Relaxed structures from a DFT study of a Si dangling bond (backed by two Si and one O) near the interface of HfO2 on Si(001)

They can include metastable forms and reference structures, such as a clean host or a free molecule. Learned potentials proposed many of the starting structures, and made any amorphous part.

A reaction's end (H5Hf39O90Si104, charge +1), relaxed in HSE06:
238
Lattice="10.8885 0 0 0 10.8885 0 -0.3885 -0.5417 31.6355" pbc="T T T"
O 6.621 9.674 0.096
O 1.232 4.172 0.321
O 1.521 9.459 0.297
Si 7.71 8.433 0.416
Si 0.226 10.499 0.434
Si 5.605 -0.007 0.56
Si 2.438 3.084 0.563
Si 2.227 8.046 0.55
Si 5.892 4.985 0.74
Si 10.862 5.158 0.657
Si 7.521 3.211 0.808
H 3.627 8.469 1.207
Si 1.259 1.352 1.706
Si 9.411 9.487 1.738
Si 4.04 4.1 1.932
Si 6.754 6.827 1.904
Si 6.698 1.416 2.036
Si 9.347 4.043 2.001
Si 1.113 6.703 2.026
Si 4.177 9.717 2.054
Si 2.548 0.048 3.218
Si 8.148 -0.005 3.206
Si 10.783 2.629 3.202
Si 2.664 5.451 3.278
Si 8.09 5.508 3.332
Si 5.404 8.153 3.317
Si 10.674 8.172 3.257
Si 5.268 2.703 3.357
Si 9.446 1.329 4.624
Si 1.26 4.042 4.561
Si 6.678 4.105 4.627
Si 3.965 6.833 4.646
Si 1.208 9.524 4.575
Si 6.774 9.547 4.607
Si 3.926 1.329 4.666
Si 9.427 6.818 4.702
Si 8.052 2.709 5.944
Si 5.346 -0.027 5.955
Si 10.77 -0.024 5.986
Si 2.576 2.711 5.988
Si 5.315 5.447 5.992
Si 10.811 5.411 5.957
Si 2.574 8.178 5.959
Si 8.057 8.18 6.013
Si 1.222 1.35 7.334
Si 6.686 1.352 7.32
Si 3.95 4.072 7.341
Si 9.417 4.067 7.296
Si 1.247 6.786 7.336
Si 6.677 6.815 7.332
Si 3.962 9.515 7.303
Si 9.411 9.522 7.368
Si 2.602 -0.012 8.647
Si 8.056 5.437 8.637
Si 8.027 -0.012 8.703
Si 5.317 2.7 8.684
Si 10.75 2.712 8.673
Si 2.595 5.427 8.709
Si 5.294 8.149 8.675
Si 10.759 8.136 8.697
Si 3.927 1.334 10.029
Si 9.396 1.365 10.034
Si 6.697 4.094 9.993
Si 9.389 6.764 10.043
Si 1.255 9.514 10.008
Si 6.635 9.506 10.043
Si 1.213 4.055 10.053
Si 3.968 6.787 10.057
Si -0.102 -0.001 11.346
Si 5.255 -0.029 11.397
Si 2.57 2.68 11.404
Si 8.046 2.758 11.359
Si -0.14 5.414 11.419
Si 5.334 5.403 11.387
Si 7.971 8.093 11.37
Si 2.592 8.157 11.38
Si 6.603 1.437 12.631
Si 9.376 9.501 12.584
Si 3.96 4.038 12.725
Si 1.264 6.776 12.73
Si 1.216 1.329 12.798
Si 9.388 4.064 12.802
Si 6.646 6.734 12.811
Si 3.904 9.491 12.797
Si 8.001 0.044 13.801
Si 10.703 8.151 13.95
Si 5.285 2.698 14.13
Si 2.662 5.412 14.089
Si 5.233 8.081 14.139
Si 2.556 -0.03 14.192
Si -0.11 2.725 14.167
Si 8.01 5.369 14.203
Si 6.688 9.597 15.141
Si 9.249 1.319 15.288
Si 9.477 6.772 15.397
Si 1.129 9.418 15.419
Si 1.323 4.094 15.505
Si 3.971 1.309 15.555
Si 6.604 4.023 15.599
Si 3.932 6.719 15.626
Si 8.111 8.34 16.418
Si 10.325 10.592 16.538
Si 1.989 7.611 16.635
Si 5.552 -0.015 16.735
Si 0.34 5.866 16.694
Si 7.685 2.286 16.766
Si 2.914 2.963 16.879
Si 5.144 5.198 17.088
O 9.177 9.481 17.182
O 6.64 1.103 17.302
O 6.974 7.659 17.314
O 4.031 4.017 17.555
O 4.99 9.9 17.949
O 10.575 0.422 17.999
H 8.385 2.821 17.957
H 2.173 8.04 18.038
O -0.035 5.415 18.196
O 2.351 2.322 18.275
O 5.73 5.756 18.513
Hf 5.958 7.997 19.014
Hf 9.208 10.224 19.277
Hf 0.974 1.39 19.43
O 7.697 8.977 19.399
O 1.648 10.288 19.515
O 3.886 7.882 19.553
Hf 3.651 9.988 19.684
O 10.554 2.831 19.764
O 8.554 6.147 19.834
O 8.059 0.879 19.868
O 4.298 1.05 19.939
Hf 10.085 4.85 19.928
O 5.939 3.003 20.019
Hf 3.911 3.161 20.178
O 10.088 8.74 20.275
Hf 6.798 4.951 20.422
O 2.45 4.55 20.467
O 8.474 3.768 20.609
O 5.457 9.716 20.602
O 6.494 7.124 20.728
O 10.465 0.372 20.752
Hf 6.219 0.884 20.756
O 2.059 1.966 21.042
O 4.782 5.05 21.026
Hf 3.301 6.601 21.104
Hf 8.362 7.839 21.147
Hf 9.18 2.007 21.34
Hf 0.822 9.563 21.44
O 0.305 5.263 21.514
O 1.479 7.632 21.555
O 2.908 10.069 21.61
O 7.572 9.889 21.884
O 7.287 1.932 22.156
O 4.015 2.872 22.217
Hf 1.621 3.794 22.251
O 4.378 7.655 22.296
O 9.094 6.337 22.402
O -0.259 2.805 22.535
O 6.862 4.938 22.471
O 5.221 0.465 22.627
Hf 3.179 0.872 22.699
Hf 5.663 9.087 22.719
O 10.128 8.717 22.811
O 3.002 5.419 22.906
Hf 0.114 6.749 22.969
Hf 4.985 4.513 23.195
O 7.379 7.956 23.238
O 1.021 -0.294 23.258
O 9.186 0.753 23.384
O 1.999 2.232 23.644
Hf 8.579 9.742 23.691
O 0.82 5.027 24.027
Hf 7.784 6.002 23.995
Hf 0.173 1.458 24.055
Hf 6.75 1.487 24.059
O 1.588 7.7 24.322
O 5.975 3.246 24.378
O 6.62 10.354 24.436
O 3.271 -0.265 24.454
O 5.68 5.981 24.492
O 4.938 8.56 24.724
O 9.884 6.637 24.817
Hf 2.574 5.958 24.904
O 3.626 4.212 25.06
O 8.5 4.407 25.183
Hf 1.616 9.57 25.182
O 0.197 2.833 25.514
O 5.089 1.343 25.571
O 7.952 1.506 25.744
Hf 10.459 4.774 25.73
O 8.817 9.591 25.682
O 0.697 0.384 25.77
Hf 4.791 10.265 25.82
O 7.595 7.005 25.852
Hf 5.618 7.232 26.086
Hf 4.325 2.98 26.397
O 1.36 5.589 26.498
O 3.601 6.778 26.476
Hf 9.365 7.748 26.536
O 0.307 8.697 26.702
O 3.049 9.418 26.693
Hf 7.738 3.293 26.814
O 5.875 4.189 26.885
O 6.171 9.176 27.031
Hf 7.983 -0.12 27.268
Hf 0.437 1.809 27.327
O 2.452 2.676 27.333
O 9.722 3.365 27.329
O 9.868 5.97 27.488
O 4.443 0.315 27.922
O 9.793 0.466 27.858
O 7.092 1.719 28.001
Hf 2.22 6.577 28.055
O 5.995 6.751 28.143
O 8.866 8.874 28.191
O 1.402 0.175 28.51
Hf -0.116 9.684 28.641
Hf 3.055 9.866 28.622
O 4.68 2.948 28.744
O 7.774 4.345 28.709
O 3.594 5.272 28.712
Hf 5.785 4.879 28.869
O 1.622 8.384 28.939
Hf 10.01 4.589 28.997
O 6.941 -0.43 29.124
O 0.466 2.935 29.075
Hf 5.609 1.161 29.238
Hf 2.439 3.579 29.155
O 1.124 5.311 29.169
Hf 6.375 8.508 29.157
O 4.439 8.687 29.436
O 7.49 7.428 30.517
O 10.29 10.12 30.535
O 2.738 2.411 30.744
O 5.397 4.829 30.813
O 4.748 0.283 30.89
O 9.765 5.065 30.925
H 7.382 2.272 30.999
H 2.513 6.939 31.001
